Relaxed surfaces of AlPS4 (I222)

Miller indices refer to the conventional cell with roughly a = 5.7 Å, b = 5.9 Å, c = 9.3 Å. A slab's termination, or an adsorbate's site, needn't be the most stable one. Unless it was free, the lattice is the bulk crystal's, which may come from another functional.

A (011) slab (3 Al, 3 P and 12 S atoms), relaxed in r2SCAN+rVV10:
18
Lattice="5.6522 0 0 2.8261 5.3741 0 0 0 26.7426" pbc="T T F"
S 4.116 0.156 6.893
S 4.408 3.688 8.182
Al 2.838 5.273 8.508
P 5.672 5.283 8.485
S 1.575 1.504 8.767
S 6.918 5.029 10.104
S 4.057 3.344 11.785
S 1.533 1.429 12.967
P 2.795 3.003 13.371
Al 5.622 3.003 13.371
S 7.185 4.577 13.776
S 4.057 2.662 14.958
S 1.266 0.976 16.639
S 7.227 4.502 17.976
Al 2.838 0.732 18.235
P 5.672 0.722 18.258
S 4.408 2.317 18.561
S 1.29 0.476 19.849

A (010) slab (5 Al, 5 P and 20 S atoms), relaxed in r2SCAN+rVV10:
30
Lattice="5.6522 0 0 0 9.1241 0 0 0 27.6212" pbc="T T F"
S 4.384 3.433 6.864
S 1.269 5.691 6.864
P 0 4.562 8.016
Al 2.826 4.562 8.036
S 1.257 3.413 9.176
S 4.395 5.711 9.176
S 4.09 1.124 9.799
S 1.562 8 9.799
Al 0 0 10.972
P 2.826 0 10.968
S 1.565 1.133 12.133
S 4.087 7.991 12.133
S 4.39 3.438 12.638
S 1.262 5.686 12.638
P 0 4.562 13.811
Al 2.826 4.562 13.811
S 1.262 3.438 14.983
S 4.39 5.686 14.983
S 4.087 1.133 15.488
S 1.565 7.991 15.488
Al 0 0 16.649
P 2.826 0 16.653
S 1.562 1.124 17.823
S 4.09 8 17.823
S 4.395 3.413 18.445
S 1.257 5.711 18.445
P 0 4.562 19.605
Al 2.826 4.562 19.585
S 1.269 3.433 20.758
S 4.384 5.691 20.758

A (012) slab (6 Al, 6 P and 24 S atoms), relaxed in r2SCAN+rVV10:
36
Lattice="5.6522 0 0 0 14.572 0 0 0 26.0353" pbc="T T F"
S 1.209 9.322 7.116
S 4.307 11.062 8.563
S 4.109 4.062 8.74
Al 2.757 9.437 8.748
P 5.586 9.461 8.717
S 4.333 7.831 8.847
S 1.566 5.923 10.112
P 2.841 4.321 10.331
S 1.181 9.608 10.348
S 1.337 13.482 10.339
Al 0.005 4.315 10.356
S 1.576 2.71 10.539
S 4.437 0.839 11.57
S 4.087 4.587 11.946
P 0.065 13.836 11.91
Al 2.881 13.826 11.941
S 4.458 12.244 12.25
S 4.134 8.576 12.53
S 1.307 14.213 13.505
S 1.632 10.546 13.785
S 1.261 3.631 14.089
Al 0.055 8.963 14.094
P 2.891 8.954 14.125
S 1.611 7.378 14.465
S 4.402 5.507 15.496
P 0.015 3.897 15.704
Al 2.831 3.902 15.68
S 4.163 9.308 15.696
S 4.007 13.181 15.687
S 4.392 2.295 15.923
S 1.507 0.386 17.188
S 1.283 4.155 17.295
P 2.76 13.328 17.318
Al 5.583 13.352 17.288
S 1.481 11.728 17.472
S 4.035 13.467 18.919

A (013) slab (5 Al, 5 P and 20 S atoms), relaxed in r2SCAN+rVV10:
30
Lattice="5.6522 0 0 2.8261 9.6658 0 0 0 27.7369" pbc="T T F"
S 4.06 4.754 7.001
S 7.154 6.667 8.215
P 2.782 5.099 8.568
Al 5.608 5.077 8.605
S 1.534 3.495 8.902
S 4.163 9.355 9.605
S 4.03 5.467 10.164
S 4.445 1.807 10.473
Al 2.884 0.315 11.117
P 5.718 0.313 11.094
S 7.282 8.477 11.712
S 6.88 4.93 12.305
S 1.313 0.951 12.602
S 4.356 6.946 13.511
Al 2.794 5.359 13.868
P 5.617 5.359 13.868
S 4.356 3.773 14.226
S 4.139 0.102 15.135
S 6.88 5.789 15.432
S 1.629 2.241 16.025
P 2.892 0.74 16.643
Al 5.71 0.738 16.619
S 4.445 8.912 17.264
S 4.03 5.252 17.573
S 4.163 1.364 18.131
S 7.186 7.224 18.835
Al 5.608 5.642 19.132
P 2.782 5.62 19.169
S 1.502 4.052 19.522
S 4.06 5.965 20.736

A (001) slab (4 Al, 4 P and 16 S atoms), relaxed in r2SCAN+rVV10:
24
Lattice="5.6522 0 0 0 5.681 0 0 0 29.8606" pbc="T T F"
S 1.278 1.704 6.915
S 4.374 3.977 6.915
P 0 2.84 8.051
Al 2.826 2.84 8.094
S 4.405 1.667 9.195
S 1.247 4.014 9.195
S 1.564 1.168 11.517
S 4.088 4.513 11.517
Al 0 0 12.645
P 2.826 0 12.646
S 4.088 1.168 13.774
S 1.564 4.513 13.774
S 1.262 1.672 16.087
S 4.39 4.009 16.087
P 0 2.84 17.215
Al 2.826 2.84 17.216
S 4.39 1.672 18.344
S 1.262 4.009 18.344
S 1.579 1.173 20.665
S 4.074 4.508 20.665
Al 0 0 21.767
P 2.826 0 21.81
S 4.105 1.137 22.946
S 1.548 4.544 22.946
